Relaxed point defects in NbS2I2 (C2/m)

Each is one defect in a periodic cell, named by the atoms that it adds and removes. Nearby atoms may have rearranged, and its site needn't be the most stable one. Unless it was free, the lattice is the bulk crystal's, which may come from another functional.

One interstitial Nb atom (I20Nb11S20, charge +2, atomic moments summing to 0.9 μB), loosely relaxed in r2SCAN+rVV10:
51
Lattice="0 -11.694 0 -9.5826 0 6.8164 -8.2334 -5.847 -7.0732" pbc="T T T"
I -7.064 -14.123 -5.344
I -7.026 -9.293 -5.337
S -8.171 -5.851 -5.145
S -7.421 -11.658 -2.155
S -3.745 -5.87 -2.202
S -10.888 -5.864 -2.145
S -14.303 -11.71 -1.953
I -4.848 -13.994 -1.89
I -8.416 -15.197 -1.772
I -15.428 -15.135 -1.801
I -4.821 -9.402 -1.788
I -15.408 -8.287 -1.752
I -8.39 -8.139 -1.782
I -11.944 -14.045 -1.686
I -11.917 -9.411 -1.687
S -1.734 -11.727 -1.341
S -5.398 -5.854 -1.054
S -12.507 -5.894 -0.956
S -9.025 -11.64 -0.937
S -15.977 -11.704 -0.84
Nb -3.573 -4.405 -0.184
Nb -7.174 -13.078 -0.118
Nb -7.14 -10.235 -0.107
Nb -10.64 -7.296 -0.091
Nb -3.556 -7.27 -0.142
Nb -10.644 -4.454 -0.103
Nb -14.2 -13.186 0.06
Nb -14.136 -10.307 0.104
S -16.038 -5.839 0.628
S -12.111 -11.738 0.748
S -5.298 -11.681 0.723
S -1.701 -5.82 0.676
S -8.793 -5.86 0.773
I -2.339 -2.266 1.433
I -2.352 -9.437 1.467
I -5.858 -3.516 1.485
I -9.376 -9.362 1.604
I -12.947 -8.137 1.62
I -5.832 -8.121 1.554
I -13.08 -3.692 1.574
I -9.461 -2.35 1.652
S -6.904 -11.684 1.934
S -3.315 -5.794 1.876
S -10.423 -5.87 1.951
S -14.497 -11.766 2.191
Nb -12.46 -12.969 2.757
S -9.452 -11.686 4.666
I -10.902 -3.408 4.857
I -10.788 -8.129 5.06
Nb -9.598 -10.251 6.712
Nb -9.574 -1.432 6.706

One interstitial Nb atom (I20Nb11S20, charge -2, atomic moments summing to 0.8 μB), loosely relaxed in r2SCAN+rVV10:
51
Lattice="0 -11.694 0 -9.5826 0 6.8164 -8.2334 -5.847 -7.0732" pbc="T T T"
I -10.567 -15.231 -5.399
I -7.048 -14.064 -5.399
I -7.052 -9.323 -5.364
S -8.116 -5.839 -5.011
S -6.698 -11.537 -2.327
S -14.339 -11.691 -2.201
S -10.876 -5.829 -2.228
S -3.718 -5.84 -2.019
I -11.99 -14.139 -1.891
I -11.979 -9.278 -1.903
I -4.622 -2.461 -1.911
I -15.534 -15.226 -1.846
I -4.744 -9.175 -1.788
I -15.528 -8.169 -1.824
I -8.4 -8.154 -1.775
I -8.368 -3.541 -1.686
S -16.026 -11.704 -1.089
S -12.567 -5.856 -1.131
S -9.028 -11.826 -1.03
S -1.9 -11.701 -0.921
S -5.388 -5.831 -0.903
Nb -6.727 -12.921 -0.353
Nb -7.003 -10.312 -0.172
Nb -10.746 -7.266 -0.193
Nb -14.203 -13.095 -0.124
Nb -14.207 -10.314 -0.108
Nb -10.776 -4.442 -0.147
Nb -0.052 -10.27 0.01
Nb -3.56 -7.244 0.028
Nb -3.569 -4.41 0.015
Nb -0.046 -1.423 0.024
S -12.113 -11.7 0.411
S -4.983 -11.583 0.474
S -16.043 -5.844 0.667
S -8.929 -5.839 0.77
S -1.766 -5.808 1.026
Nb -9.859 -11.778 1.064
I -13.144 -3.673 1.445
I -13.043 -8.123 1.48
I -5.885 -3.428 1.53
I -9.487 -9.124 1.646
I -5.858 -8.197 1.604
I -2.358 -2.272 1.666
S -7.513 -11.76 1.832
S -14.392 -11.713 1.853
S -10.624 -5.899 1.877
I -9.691 -2.667 1.882
S -3.468 -5.824 2.098
S -9.803 -11.702 4.767
I -10.792 -8.065 5.234
I -10.761 -3.658 5.284

One interstitial S atom (I20Nb10S21, charge +2), loosely relaxed in r2SCAN+rVV10:
51
Lattice="0 -11.694 0 -9.5826 0 6.8164 -8.2334 -5.847 -7.0732" pbc="T T T"
I -6.999 -9.408 -5.506
S -7.977 -5.796 -5.206
I -7.527 -13.089 -4.348
S -14.327 -11.68 -2.395
S -10.796 -5.858 -2.131
S -3.793 -5.83 -2.122
I -11.832 -14.051 -1.881
S -7.391 -11.623 -1.915
I -11.883 -9.396 -1.834
I -4.836 -13.937 -1.631
I -4.843 -9.443 -1.642
I -8.347 -8.148 -1.649
I -8.324 -3.593 -1.581
S -16.028 -11.702 -1.313
S -12.495 -5.872 -1.049
S -1.786 -11.709 -0.93
S -5.407 -5.863 -0.914
S -9.013 -11.699 -0.738
Nb -14.195 -13.178 -0.411
Nb -14.24 -10.296 -0.303
Nb -10.698 -7.309 -0.092
Nb -3.546 -7.289 -0.095
Nb -10.699 -4.428 -0.079
Nb -3.581 -4.399 -0.068
Nb -7.131 -13.116 0.071
Nb -7.148 -10.232 0.096
S -15.954 -5.931 0.385
S -16.335 -14.27 0.564
S -12.45 -11.731 0.638
S -1.699 -5.825 0.678
S -8.927 -5.87 0.909
S -5.316 -11.671 0.982
I -13.068 -15.216 1.441
I -13.06 -8.221 1.443
I -2.171 -9.355 1.541
I -5.799 -8.131 1.649
I -2.261 -2.319 1.597
S -14.177 -11.828 1.689
I -9.478 -9.358 1.668
I -5.819 -3.553 1.651
I -9.448 -2.377 1.654
S -3.263 -5.866 1.946
S -10.645 -5.878 1.962
S -6.974 -11.689 2.122
S -9.746 -11.739 4.681
I -7.201 -9.427 4.932
I -10.891 -8.202 4.984
I -10.871 -3.526 5.049
I -7.231 -2.35 5.076
Nb -9.512 -10.193 6.643
Nb -9.566 -1.539 6.711

One interstitial S atom (I20Nb10S21, charge -2), relaxed in r2SCAN+rVV10:
51
Lattice="0 -11.694 0 -9.5826 0 6.8164 -8.2334 -5.847 -7.0732" pbc="T T T"
I -6.984 -14.013 -5.429
I -6.986 -9.436 -5.429
I -10.558 -15.064 -5.284
I -10.552 -8.394 -5.266
S -7.985 -5.872 -5.004
S -14.421 -11.719 -2.293
S -10.845 -5.871 -2.257
S -7.266 -11.722 -2.148
S -3.772 -5.872 -2.102
I -11.921 -14.004 -1.851
I -11.91 -9.439 -1.865
I -8.349 -8.173 -1.819
I -8.351 -3.57 -1.837
I -4.799 -14.002 -1.705
I -4.803 -9.44 -1.725
S -16.088 -11.717 -1.167
S -12.517 -5.876 -1.136
S -8.939 -11.722 -1.029
S -5.423 -5.878 -0.953
S -2.109 -11.733 -0.342
Nb -14.274 -13.146 -0.246
Nb -14.27 -10.288 -0.249
Nb -10.686 -7.305 -0.208
Nb -10.687 -4.442 -0.208
Nb -7.119 -13.155 -0.102
Nb -7.119 -10.289 -0.102
Nb -0.197 -10.364 -0.005
Nb -3.584 -7.308 -0.048
Nb -3.584 -4.449 -0.045
Nb -0.197 -1.395 0.003
S -16.058 -5.878 0.46
S -12.434 -11.714 0.65
S -8.864 -5.872 0.702
S -1.761 -5.877 0.841
S -5.314 -11.722 0.866
I -13.017 -8.155 1.441
I -13.019 -3.591 1.431
I -9.448 -9.373 1.464
I -9.446 -2.379 1.471
I -5.912 -8.163 1.586
I -5.908 -3.588 1.574
S -14.083 -11.709 1.805
S -10.522 -5.875 1.84
S -7.016 -11.723 1.959
S -3.413 -5.883 1.988
S -11.158 -11.746 3.533
S -9.48 -11.738 4.618
I -7.249 -9.319 5.118
I -10.905 -8.212 5.116
I -10.895 -3.555 5.121
I -7.232 -2.414 5.139

One interstitial S atom (I20Nb10S21, charge +1, atomic moments summing to 0.8 μB), loosely relaxed in r2SCAN+rVV10:
51
Lattice="0 -11.694 0 -9.5826 0 6.8164 -8.2334 -5.847 -7.0732" pbc="T T T"
I -7 -9.41 -5.519
S -7.968 -5.798 -5.19
I -7.517 -13.091 -4.335
S -14.31 -11.663 -2.403
S -10.796 -5.868 -2.138
S -3.8 -5.835 -2.128
I -11.823 -14.047 -1.885
S -7.387 -11.633 -1.911
I -11.883 -9.386 -1.835
I -4.839 -13.94 -1.628
I -4.841 -9.443 -1.646
I -8.344 -8.145 -1.641
I -8.329 -3.593 -1.583
S -16.018 -11.712 -1.338
S -12.498 -5.868 -1.068
S -1.801 -11.705 -0.957
S -5.414 -5.865 -0.927
S -9.013 -11.69 -0.737
Nb -14.188 -13.163 -0.417
Nb -14.235 -10.302 -0.307
Nb -10.702 -7.297 -0.086
Nb -3.548 -7.279 -0.091
Nb -10.702 -4.447 -0.082
Nb -3.587 -4.411 -0.07
Nb -7.134 -13.115 0.072
Nb -7.148 -10.238 0.096
S -15.943 -5.928 0.41
S -16.323 -14.284 0.572
S -12.446 -11.738 0.65
S -1.702 -5.814 0.689
S -8.929 -5.868 0.929
S -5.314 -11.677 0.986
I -13.071 -15.223 1.417
I -13.061 -8.223 1.446
I -2.168 -9.361 1.541
I -2.267 -2.309 1.595
S -14.181 -11.825 1.687
I -9.466 -9.35 1.676
I -5.799 -8.13 1.655
I -5.829 -3.559 1.653
I -9.453 -2.374 1.655
S -10.651 -5.876 1.97
S -3.266 -5.863 1.954
S -6.973 -11.69 2.125
S -9.753 -11.739 4.667
I -7.209 -9.43 4.931
I -10.877 -8.19 4.996
I -10.873 -3.532 5.053
I -7.242 -2.347 5.075
Nb -9.512 -10.221 6.643
Nb -9.572 -1.512 6.712

One interstitial S atom (I20Nb10S21, charge -1, atomic moments summing to 0.7 μB), loosely relaxed in r2SCAN+rVV10:
51
Lattice="0 -11.694 0 -9.5826 0 6.8164 -8.2334 -5.847 -7.0732" pbc="T T T"
I -6.989 -14.037 -5.453
I -10.568 -15.186 -5.38
I -7 -9.414 -5.444
I -10.562 -8.275 -5.37
S -8.048 -5.868 -5.084
S -14.409 -11.72 -2.284
S -10.848 -5.873 -2.219
S -7.286 -11.724 -2.148
S -3.766 -5.874 -2.105
I -15.457 -8.255 -1.923
I -11.916 -14.015 -1.837
I -11.918 -9.421 -1.832
I -8.356 -8.174 -1.783
I -8.376 -3.559 -1.781
I -4.82 -14.027 -1.741
I -4.835 -9.41 -1.731
S -16.081 -11.719 -1.165
S -12.519 -5.879 -1.097
S -8.949 -11.726 -1.015
S -5.416 -5.881 -0.955
S -2.077 -11.732 -0.659
Nb -14.26 -13.145 -0.239
Nb -14.266 -10.291 -0.24
Nb -10.691 -7.303 -0.17
Nb -10.701 -4.445 -0.169
Nb -7.117 -13.15 -0.098
Nb -7.127 -10.297 -0.098
Nb -0.114 -10.338 -0.069
Nb -3.575 -7.308 -0.058
Nb -3.583 -4.449 -0.052
Nb -0.12 -1.415 -0.058
S -16.035 -5.878 0.5
S -12.443 -11.713 0.697
S -8.872 -5.871 0.75
S -5.292 -11.72 0.816
S -1.753 -5.877 0.842
I -13.023 -8.17 1.444
I -13.032 -3.578 1.446
I -9.442 -14.046 1.489
I -9.451 -9.404 1.501
I -5.895 -8.182 1.565
I -5.909 -3.587 1.578
S -14.119 -11.712 1.813
S -10.535 -5.875 1.879
S -6.959 -11.723 1.956
S -3.407 -5.884 1.989
S -11.337 -11.743 3.871
S -9.408 -11.735 4.561
I -7.257 -9.321 5.145
I -10.869 -8.173 5.102
I -10.872 -3.583 5.11

One interstitial I atom (I21Nb10S20, charge +1), loosely relaxed in r2SCAN+rVV10:
51
Lattice="0 -11.694 0 -9.5826 0 6.8164 -8.2334 -5.847 -7.0732" pbc="T T T"
Nb -8.196 -16.094 -6.953
Nb -8.183 -7.369 -6.954
I -10.532 -15.252 -5.371
I -6.972 -13.987 -5.378
I -6.973 -9.459 -5.38
I -10.534 -8.204 -5.368
S -8.006 -5.882 -4.926
S -14.472 -11.713 -2.366
S -7.257 -11.721 -2.157
S -10.84 -5.869 -2.245
S -3.693 -5.881 -2.065
I -11.942 -14.034 -1.917
I -11.952 -9.396 -1.923
I -8.358 -8.168 -1.8
I -8.368 -3.567 -1.82
I -4.817 -9.395 -1.703
I -4.822 -2.366 -1.699
S -16.12 -11.733 -1.212
S -8.938 -11.721 -1.051
S -12.511 -5.874 -1.127
S -5.371 -5.884 -0.954
S -1.755 -11.747 -0.649
Nb -14.289 -13.198 -0.34
Nb -14.299 -10.234 -0.336
Nb -10.685 -7.3 -0.202
Nb -10.687 -4.44 -0.203
Nb -7.126 -13.159 -0.111
Nb -7.125 -10.289 -0.108
Nb -3.562 -7.31 -0.011
Nb -3.568 -4.452 -0.013
S -12.494 -11.7 0.435
S -15.944 -5.866 0.73
S -8.879 -5.869 0.741
S -5.313 -11.725 0.83
S -1.739 -5.876 0.916
I -13.029 -15.231 1.398
I -13.027 -8.201 1.405
I -9.434 -14.048 1.491
I -9.435 -9.389 1.479
S -14.196 -11.72 1.619
I -5.887 -8.179 1.602
I -5.896 -3.582 1.589
S -6.992 -11.726 1.938
S -10.557 -5.872 1.852
S -3.412 -5.881 2.032
I -11.915 -11.715 3.305
S -9.632 -11.731 4.98
I -7.277 -9.463 5.164
I -10.799 -8.212 5.206
I -10.81 -3.551 5.193
I -7.277 -2.299 5.162

One interstitial I atom (I21Nb10S20, charge -1), loosely relaxed in r2SCAN+rVV10:
51
Lattice="0 -11.694 0 -9.5826 0 6.8164 -8.2334 -5.847 -7.0732" pbc="T T T"
Nb -8.196 -7.241 -6.876
Nb -8.173 -16.075 -6.814
I -6.901 -13.885 -5.382
I -6.946 -9.429 -5.407
I -10.548 -8.191 -5.306
I -10.532 -15.191 -5.242
S -8.014 -5.858 -4.796
S -14.486 -11.692 -2.477
S -10.743 -5.896 -2.348
S -7.208 -11.728 -2.171
I -11.936 -14.024 -1.972
I -11.962 -9.337 -2.034
S -3.695 -5.864 -1.977
I -8.334 -3.548 -1.853
I -8.32 -8.219 -1.826
I -4.752 -9.424 -1.656
I -4.788 -2.372 -1.641
S -16.145 -11.682 -1.327
S -12.461 -5.861 -1.296
S -8.916 -11.741 -1.103
S -5.38 -5.888 -0.879
S -1.784 -11.621 -0.595
Nb -14.326 -10.222 -0.455
Nb -14.297 -13.08 -0.403
Nb -10.685 -7.304 -0.283
Nb -10.674 -4.454 -0.306
Nb -7.113 -13.173 -0.12
Nb -7.126 -10.315 -0.114
Nb -3.561 -7.307 0.065
Nb -3.574 -4.456 0.082
S -12.478 -11.616 0.391
S -8.865 -5.888 0.654
S -5.325 -11.736 0.872
S -15.936 -5.844 0.874
S -1.79 -5.865 1.079
I -13.082 -15.34 1.19
I -13.015 -8.147 1.299
I -9.434 -14.075 1.409
I -9.497 -9.429 1.436
S -14.109 -11.591 1.559
I -5.929 -8.227 1.606
I -5.916 -3.554 1.625
S -10.547 -5.859 1.758
S -7.033 -11.737 1.939
S -3.511 -5.898 2.127
I -11.876 -12.675 3.276
S -9.739 -11.595 5.058
I -7.329 -9.422 5.196
I -7.338 -2.168 5.172
I -10.817 -8.151 5.307
I -10.748 -3.641 5.407

Nb in place of one S atom (I20Nb11S19, charge +1), loosely relaxed in r2SCAN+rVV10:
50
Lattice="0 -11.694 0 -9.5826 0 6.8164 -8.2334 -5.847 -7.0732" pbc="T T T"
I -7.033 -13.926 -5.47
I -7.031 -9.462 -5.463
I -10.498 -15.281 -5.398
I -10.49 -8.121 -5.398
S -7.548 -5.851 -5.294
S -14.32 -11.691 -2.26
S -10.933 -5.842 -2.207
S -7.329 -11.689 -2.128
S -3.783 -5.846 -2.022
I -15.456 -15.393 -1.889
I -15.456 -7.992 -1.896
I -11.926 -14.005 -1.788
I -11.935 -9.365 -1.781
I -8.389 -8.125 -1.769
I -8.395 -3.564 -1.769
I -4.827 -13.988 -1.684
I -4.835 -9.399 -1.687
S -16.041 -11.694 -1.205
S -8.988 -11.692 -0.991
S -12.533 -5.852 -0.983
S -5.417 -5.849 -0.854
S -1.811 -11.693 -0.785
Nb -14.252 -13.114 -0.2
Nb -14.258 -10.271 -0.198
Nb -7.159 -13.127 -0.083
Nb -7.162 -10.258 -0.08
Nb -10.697 -7.272 -0.134
Nb -15.4 -5.854 -0.051
Nb -10.707 -4.419 -0.13
Nb -3.572 -7.29 0.01
Nb -3.574 -4.41 0.014
S -12.441 -11.691 0.754
S -8.877 -5.842 0.781
S -5.355 -11.694 0.863
S -1.759 -5.85 0.919
I -13.231 -7.999 1.455
I -13.244 -3.698 1.452
I -9.508 -14.029 1.565
I -9.512 -9.36 1.562
I -5.898 -8.188 1.642
I -5.898 -3.505 1.64
S -14.128 -11.692 1.852
S -10.539 -5.849 1.913
S -7.042 -11.695 1.96
S -3.415 -5.852 2.058
S -9.915 -11.693 4.671
I -10.862 -8.116 5.119
I -10.855 -3.585 5.131
Nb -9.545 -10.208 6.741
Nb -9.549 -1.487 6.739

Nb in place of one S atom (I20Nb11S19, charge +3), loosely relaxed in r2SCAN+rVV10:
50
Lattice="0 -11.694 0 -9.5826 0 6.8164 -8.2334 -5.847 -7.0732" pbc="T T T"
I -7.06 -9.448 -5.553
I -7.115 -13.88 -5.516
I -10.47 -15.342 -5.372
I -10.388 -8.022 -5.397
S -7.24 -5.705 -5.41
S -14.283 -11.732 -2.285
S -10.843 -5.865 -2.216
S -7.308 -11.684 -2.091
S -3.745 -5.82 -1.999
I -15.444 -15.558 -1.814
I -11.951 -14.054 -1.754
I -11.939 -9.367 -1.757
I -8.352 -3.562 -1.755
I -4.814 -13.979 -1.657
I -4.793 -9.386 -1.657
I -8.349 -8.127 -1.745
S -16.029 -11.73 -1.27
S -8.974 -11.688 -0.963
S -12.434 -5.83 -0.976
S -1.881 -11.702 -0.831
S -5.388 -5.821 -0.837
Nb -14.277 -13.141 -0.205
Nb -14.261 -10.312 -0.228
Nb -7.143 -13.12 -0.052
Nb -10.62 -7.28 -0.123
Nb -15.022 -6.039 -0.053
Nb -10.623 -4.414 -0.119
Nb -7.144 -10.254 -0.048
Nb -3.566 -7.264 0.032
Nb -3.545 -4.383 0.031
S -12.483 -11.727 0.794
S -8.819 -5.846 0.793
S -5.339 -11.685 0.894
S -1.721 -5.832 0.915
I -13.308 -7.952 1.464
I -13.349 -3.822 1.463
I -9.511 -14.028 1.601
I -9.509 -9.36 1.592
I -5.869 -8.18 1.671
I -5.845 -3.488 1.654
S -14.208 -11.715 1.84
S -10.481 -5.849 1.928
S -7.026 -11.688 1.991
S -3.367 -5.825 2.072
S -9.959 -11.653 4.654
I -10.869 -8.13 5.1
I -10.849 -3.525 5.117
I -7.219 -2.133 5.088
Nb -9.698 -10.216 6.715
Nb -9.49 -1.396 6.662

Nb in place of one S atom (I20Nb11S19, charge -1, atomic moments summing to 1.7 μB), loosely relaxed in r2SCAN+rVV10:
50
Lattice="0 -11.694 0 -9.5826 0 6.8164 -8.2334 -5.847 -7.0732" pbc="T T T"
I -7.091 -13.886 -5.474
I -7.105 -9.516 -5.467
I -10.495 -15.309 -5.355
I -10.487 -8.098 -5.366
S -7.315 -5.852 -5.268
S -14.387 -11.689 -2.28
S -10.205 -5.844 -2.289
S -7.263 -11.697 -2.055
S -3.76 -5.847 -1.995
I -11.98 -13.997 -1.868
I -11.994 -9.379 -1.868
I -15.446 -15.401 -1.816
I -8.263 -15.111 -1.774
I -8.246 -8.259 -1.779
I -15.45 -7.981 -1.823
I -4.763 -13.943 -1.606
I -4.774 -9.438 -1.59
S -16.09 -11.697 -1.198
S -8.95 -11.699 -0.964
S -12.701 -5.85 -1.024
S -1.855 -11.691 -0.86
S -5.4 -5.852 -0.833
Nb -10.653 -7.207 -0.368
Nb -10.66 -4.486 -0.364
Nb -14.292 -13.115 -0.214
Nb -14.302 -10.269 -0.21
Nb -7.135 -13.117 -0.011
Nb -7.145 -10.275 -0.012
Nb -3.545 -7.29 0.037
Nb -14.959 -5.847 0.034
Nb -3.558 -4.408 0.041
S -12.462 -11.69 0.7
S -8.885 -5.846 0.781
S -1.731 -5.846 0.93
S -5.342 -11.692 0.988
I -9.53 -9.323 1.504
I -13.358 -8.04 1.473
I -13.351 -3.654 1.467
I -9.521 -2.379 1.51
I -5.879 -8.172 1.662
S -10.681 -5.848 1.725
I -5.891 -3.537 1.679
S -14.133 -11.696 1.829
S -7.051 -11.695 2.054
S -3.38 -5.851 2.08
S -9.858 -11.693 4.707
I -10.858 -8.136 5.144
I -10.874 -3.555 5.152
Nb -9.551 -10.318 6.775
Nb -9.553 -1.378 6.773

Nb in place of one S atom (I20Nb11S19, charge -3), relaxed in r2SCAN+rVV10:
50
Lattice="0 -11.694 0 -9.5826 0 6.8164 -8.2334 -5.847 -7.0732" pbc="T T T"
S -7.159 -5.853 -5.482
I -6.954 -13.904 -5.425
I -6.953 -9.497 -5.42
I -10.452 -14.894 -5.09
I -10.446 -8.51 -5.081
Nb -9.47 -5.853 -4.96
S -10.208 -5.846 -2.581
S -14.378 -11.695 -2.275
S -7.167 -11.698 -2.108
S -3.775 -5.849 -2.116
I -11.898 -13.949 -1.884
I -11.909 -9.44 -1.885
I -15.408 -15.248 -1.781
I -8.215 -15.093 -1.836
I -8.195 -8.287 -1.842
I -15.403 -8.129 -1.779
I -4.71 -13.96 -1.666
I -4.705 -9.448 -1.677
S -16.036 -11.7 -1.14
S -8.86 -11.695 -1.024
S -12.558 -5.856 -0.887
S -5.413 -5.858 -0.949
Nb -10.669 -7.219 -0.397
Nb -10.682 -4.481 -0.387
Nb -14.208 -13.119 -0.211
Nb -14.213 -10.275 -0.206
Nb -7.057 -13.113 -0.059
S -2.246 -11.702 -0.087
Nb -7.058 -10.28 -0.061
Nb -0.159 -10.348 -0.099
Nb -3.554 -7.279 -0.075
Nb -3.562 -4.429 -0.069
Nb -0.155 -1.353 -0.104
S -8.791 -5.845 0.493
S -12.358 -11.698 0.667
S -1.734 -5.85 0.818
S -5.252 -11.696 0.974
I -9.423 -9.343 1.447
I -12.943 -15.15 1.501
I -9.419 -14.055 1.457
I -12.94 -8.25 1.514
I -5.867 -8.134 1.594
I -5.868 -3.566 1.594
S -10.42 -5.857 1.689
S -13.993 -11.7 1.837
S -6.999 -11.698 2.006
S -3.402 -5.857 1.964
S -9.532 -11.695 4.751
I -10.841 -8.11 5.091
I -10.853 -3.587 5.093

Nb in place of one S atom (I20Nb11S19, charge +2, atomic moments summing to 0.8 μB), loosely relaxed in r2SCAN+rVV10:
50
Lattice="0 -11.694 0 -9.5826 0 6.8164 -8.2334 -5.847 -7.0732" pbc="T T T"
I -7.064 -13.94 -5.544
I -7.102 -9.492 -5.513
I -10.432 -15.338 -5.412
I -10.51 -8.082 -5.374
S -7.366 -5.947 -5.36
S -14.31 -11.66 -2.286
S -10.9 -5.825 -2.211
S -7.334 -11.702 -2.106
S -3.781 -5.866 -2.004
I -11.932 -14.007 -1.766
I -11.97 -9.335 -1.777
I -8.385 -8.129 -1.752
I -15.478 -7.859 -1.833
I -8.38 -3.57 -1.751
I -4.842 -9.407 -1.679
I -4.825 -2.312 -1.655
S -16.05 -11.667 -1.262
S -8.996 -11.7 -0.973
S -12.489 -5.856 -0.971
S -1.867 -11.703 -0.825
S -5.417 -5.873 -0.837
Nb -14.276 -13.088 -0.233
Nb -14.286 -10.251 -0.212
Nb -7.168 -13.133 -0.058
Nb -7.168 -10.267 -0.062
Nb -10.676 -7.275 -0.124
Nb -10.675 -4.418 -0.119
Nb -3.571 -7.313 0.022
Nb -15.112 -5.675 -0.042
Nb -3.587 -4.431 0.032
S -12.483 -11.671 0.762
S -8.863 -5.85 0.804
S -5.361 -11.701 0.879
S -1.755 -5.865 0.918
I -13.315 -3.731 1.445
I -13.321 -7.928 1.461
I -9.524 -14.033 1.595
I -9.529 -9.368 1.575
I -5.869 -8.216 1.661
I -5.901 -3.52 1.653
S -14.19 -11.681 1.832
S -10.532 -5.853 1.927
S -7.045 -11.7 1.981
S -3.402 -5.877 2.072
S -9.938 -11.725 4.662
I -7.229 -9.497 5.113
I -10.863 -8.157 5.122
I -10.876 -3.578 5.126
Nb -9.488 -10.284 6.672
Nb -9.664 -1.469 6.744

Nb in place of one S atom (I20Nb11S19, charge -2, atomic moments summing to 0.8 μB), loosely relaxed in r2SCAN+rVV10:
50
Lattice="0 -11.694 0 -9.5826 0 6.8164 -8.2334 -5.847 -7.0732" pbc="T T T"
I -7.061 -13.86 -5.451
I -7.074 -9.536 -5.446
I -10.486 -8.141 -5.358
I -10.497 -15.263 -5.346
S -7.389 -5.85 -5.262
S -14.388 -11.689 -2.297
S -10.233 -5.846 -2.284
S -7.266 -11.695 -2.05
S -3.753 -5.847 -1.995
I -11.964 -13.988 -1.895
I -11.978 -9.388 -1.895
I -15.425 -15.361 -1.836
I -8.273 -15.119 -1.759
I -8.258 -8.255 -1.764
I -15.428 -8.022 -1.841
I -4.764 -13.944 -1.605
I -4.774 -9.44 -1.591
S -16.084 -11.697 -1.202
S -8.955 -11.697 -0.961
S -12.756 -5.851 -1.012
S -1.813 -11.69 -0.817
S -5.395 -5.852 -0.835
Nb -10.709 -7.207 -0.365
Nb -10.721 -4.49 -0.36
Nb -17.714 -16.132 -0.289
Nb -17.714 -7.255 -0.292
Nb -14.275 -13.11 -0.23
Nb -14.285 -10.276 -0.226
Nb -7.141 -13.119 -0.009
Nb -7.151 -10.273 -0.007
Nb -3.536 -7.289 0.04
Nb -15.093 -5.848 -0.009
Nb -3.547 -4.41 0.044
S -12.427 -11.689 0.663
S -8.93 -5.847 0.778
S -1.729 -5.847 0.944
S -5.348 -11.693 0.994
I -13.325 -15.316 1.46
I -9.535 -14.073 1.504
I -9.541 -9.323 1.511
I -13.325 -8.076 1.458
I -5.891 -8.162 1.662
S -10.721 -5.851 1.731
I -5.901 -3.543 1.674
S -14.083 -11.696 1.813
S -7.06 -11.697 2.058
S -3.386 -5.852 2.083
S -9.824 -11.692 4.723
I -10.845 -8.117 5.152
I -10.854 -3.575 5.163

Nb in place of one I atom (I19Nb11S20, charge +2), relaxed in r2SCAN+rVV10:
50
Lattice="0 -11.694 0 -9.5826 0 6.8164 -8.2334 -5.847 -7.0732" pbc="T T T"
Nb -8.238 -16.069 -7.04
Nb -8.307 -7.221 -7.02
I -7.119 -9.344 -5.379
I -8.504 -13.978 -5.042
S -8.324 -5.817 -4.952
S -14.606 -11.556 -2.327
S -3.797 -5.771 -2.256
S -7.427 -11.699 -2.181
S -10.902 -5.939 -2.139
I -11.793 -14.021 -1.929
I -4.968 -14.011 -1.935
I -4.886 -9.383 -1.824
I -15.587 -8.051 -1.786
I -15.437 -15.371 -1.685
I -12.018 -9.509 -1.7
I -8.441 -8.183 -1.742
I -8.353 -3.713 -1.658
S -16.152 -11.851 -1.058
S -5.482 -5.815 -1.14
S -9.033 -11.714 -0.971
S -12.538 -5.901 -0.972
S -1.998 -11.634 -0.66
Nb -14.035 -13.081 -0.447
Nb -3.67 -7.197 -0.225
Nb -3.707 -4.349 -0.178
Nb -7.181 -13.152 -0.146
Nb -14.417 -10.297 -0.15
Nb -7.165 -10.294 -0.125
Nb -10.729 -7.357 -0.074
Nb -10.66 -4.505 -0.113
S -1.843 -5.709 0.606
S -5.302 -11.737 0.672
S -8.894 -5.951 0.866
S -12.672 -11.654 1.02
Nb -15.596 -14.771 1.136
S -16.032 -5.651 1.055
I -5.698 -8.263 1.531
I -13.11 -8.171 1.533
I -5.934 -3.553 1.515
I -12.881 -15.124 1.555
I -9.42 -9.447 1.607
I -9.446 -2.349 1.556
I -2.42 -2.333 1.648
S -14.553 -11.981 1.771
S -3.428 -5.838 1.844
S -6.896 -11.74 1.902
S -10.575 -5.917 1.968
S -10.019 -11.632 4.862
I -10.922 -8.223 5.128
I -10.924 -3.382 5.107

Nb in place of one I atom (I19Nb11S20, charge +4), relaxed in r2SCAN+rVV10:
50
Lattice="0 -11.694 0 -9.5826 0 6.8164 -8.2334 -5.847 -7.0732" pbc="T T T"
S -6.613 -5.505 -5.593
I -7.115 -9.349 -5.348
I -8.302 -13.92 -5.039
S -8.531 -5.819 -4.958
S -14.585 -11.5 -2.321
S -3.788 -5.812 -2.258
S -7.439 -11.683 -2.231
S -10.934 -5.919 -2.157
I -4.964 -14.036 -2.02
I -11.803 -14.004 -1.945
I -4.913 -9.378 -1.848
I -8.461 -8.169 -1.785
I -12.024 -9.474 -1.69
I -15.565 -8.028 -1.704
I -8.367 -3.693 -1.744
I -15.439 -15.406 -1.434
S -5.501 -5.819 -1.185
S -16.108 -11.82 -1.034
S -9.05 -11.71 -1.025
S -12.538 -5.882 -0.946
S -1.976 -11.753 -0.797
Nb -13.951 -12.995 -0.465
Nb -7.188 -13.151 -0.211
Nb -7.187 -10.288 -0.167
Nb -3.747 -7.22 -0.208
Nb -3.726 -4.368 -0.199
Nb -14.388 -10.256 -0.116
Nb -10.722 -7.349 -0.087
Nb -10.61 -4.489 -0.15
Nb -0.119 -10.328 0.008
Nb -0.099 -1.445 0.062
S -5.312 -11.733 0.605
S -1.909 -5.765 0.663
S -8.853 -5.945 0.807
S -12.625 -11.631 1.069
Nb -15.378 -14.654 1.298
I -5.759 -8.283 1.523
I -5.957 -3.541 1.45
I -9.417 -2.349 1.51
I -9.445 -9.452 1.578
I -13.117 -8.126 1.551
I -2.466 -2.352 1.62
I -12.777 -3.454 1.684
S -14.509 -11.989 1.807
S -6.899 -11.753 1.843
S -10.514 -5.915 1.942
S -3.536 -5.833 1.851
S -9.936 -11.714 4.818
I -10.874 -3.476 5.135
I -10.956 -8.291 5.202
